Relaxed structures: MnPt8

In MnPt8, every Pt atom was replaced by Cu, Pd or Ir. Each began in the structure of MnPt8, and the atoms and the lattice relaxed within its symmetry.

MnPt8 (I4/mmm), spin-polarized, relaxed in HSEsol (doubtful):
{"group": "I4/mmm", "cell": {"a": 8.279, "c": 3.871}, "sites": [["Mn", "2a", 0, 0, 0], ["Pt", "8h", 0.1638, 0.1638, 0.5], ["Pt", "8i", 0, 0.3306, 0]]}

MnCu8 (I4/mmm), spin-polarized, not the ground state, relaxed in PBEsol:
{"group": "I4/mmm", "cell": {"a": 7.62, "c": 3.588}, "sites": [["Cu", "8h", 0.1678, 0.1678, 0.5], ["Cu", "8i", 0, 0.3347, 0], ["Mn", "2a", 0, 0, 0]]}

MnCu8 (I4/mmm), spin-polarized, not the ground state, relaxed in r2SCAN+rVV10:
{"group": "I4/mmm", "cell": {"a": 7.637, "c": 3.606}, "sites": [["Cu", "8h", 0.1692, 0.1692, 0.5], ["Cu", "8i", 0, 0.3359, 0], ["Mn", "2a", 0, 0, 0]]}

MnCu8 (I4/mmm), spin-polarized, not the ground state, relaxed in HSE06:
{"group": "I4/mmm", "cell": {"a": 7.793, "c": 3.702}, "sites": [["Cu", "8h", 0.1701, 0.1701, 0.5], ["Cu", "8i", 0, 0.3367, 0], ["Mn", "2a", 0, 0, 0]]}

MnCu8 (I4/mmm), spin-polarized, not the ground state, relaxed in HSEsol:
{"group": "I4/mmm", "cell": {"a": 7.68, "c": 3.649}, "sites": [["Cu", "8h", 0.17, 0.17, 0.5], ["Cu", "8i", 0, 0.3367, 0], ["Mn", "2a", 0, 0, 0]]}

MnPd8 (I4/mmm), spin-polarized, relaxed in HSEsol:
{"group": "I4/mmm", "cell": {"a": 8.213, "c": 3.868}, "sites": [["Mn", "2a", 0, 0, 0], ["Pd", "8h", 0.1648, 0.1648, 0.5], ["Pd", "8i", 0, 0.3316, 0]]}

MnIr8 (I4/mmm), spin-polarized, relaxed in r2SCAN+rVV10:
{"group": "I4/mmm", "cell": {"a": 8.108, "c": 3.819}, "sites": [["Ir", "8h", 0.1654, 0.1654, 0.5], ["Ir", "8i", 0, 0.3328, 0], ["Mn", "2a", 0, 0, 0]]}

MnIr8 (I4/mmm), spin-polarized, relaxed in HSEsol:
{"group": "I4/mmm", "cell": {"a": 8.07, "c": 3.798}, "sites": [["Ir", "8h", 0.1666, 0.1666, 0.5], ["Ir", "8i", 0, 0.3341, 0], ["Mn", "2a", 0, 0, 0]]}

MnCu8 (I4/mmm), held on the lattice of MnPt8, spin-polarized, relaxed in r2SCAN:
{"group": "I4/mmm", "cell": {"a": 8.333, "c": 3.923}, "sites": [["Cu", "8h", 0.1727, 0.1727, 0.5], ["Cu", "8i", 0, 0.3382, 0], ["Mn", "2a", 0, 0, 0]]}

MnCu8 (I4/mmm), held on the lattice of MnPt8, spin-polarized, relaxed in PBEsol:
{"group": "I4/mmm", "cell": {"a": 8.268, "c": 3.893}, "sites": [["Cu", "8h", 0.1692, 0.1692, 0.5], ["Cu", "8i", 0, 0.3359, 0], ["Mn", "2a", 0, 0, 0]]}

MnCu8 (I4/mmm), held on the lattice of MnPt8, spin-polarized, relaxed in r2SCAN+rVV10:
{"group": "I4/mmm", "cell": {"a": 8.301, "c": 3.908}, "sites": [["Cu", "8h", 0.1724, 0.1724, 0.5], ["Cu", "8i", 0, 0.338, 0], ["Mn", "2a", 0, 0, 0]]}

MnCu8 (I4/mmm), held on the lattice of MnPt8, spin-polarized, relaxed in HSE06:
{"group": "I4/mmm", "cell": {"a": 8.349, "c": 3.905}, "sites": [["Cu", "8h", 0.1725, 0.1725, 0.5], ["Cu", "8i", 0, 0.3376, 0], ["Mn", "2a", 0, 0, 0]]}

MnCu8 (I4/mmm), held on the lattice of MnPt8, spin-polarized, relaxed in HSEsol:
{"group": "I4/mmm", "cell": {"a": 8.28, "c": 3.871}, "sites": [["Cu", "8h", 0.173, 0.173, 0.5], ["Cu", "8i", 0, 0.338, 0], ["Mn", "2a", 0, 0, 0]]}
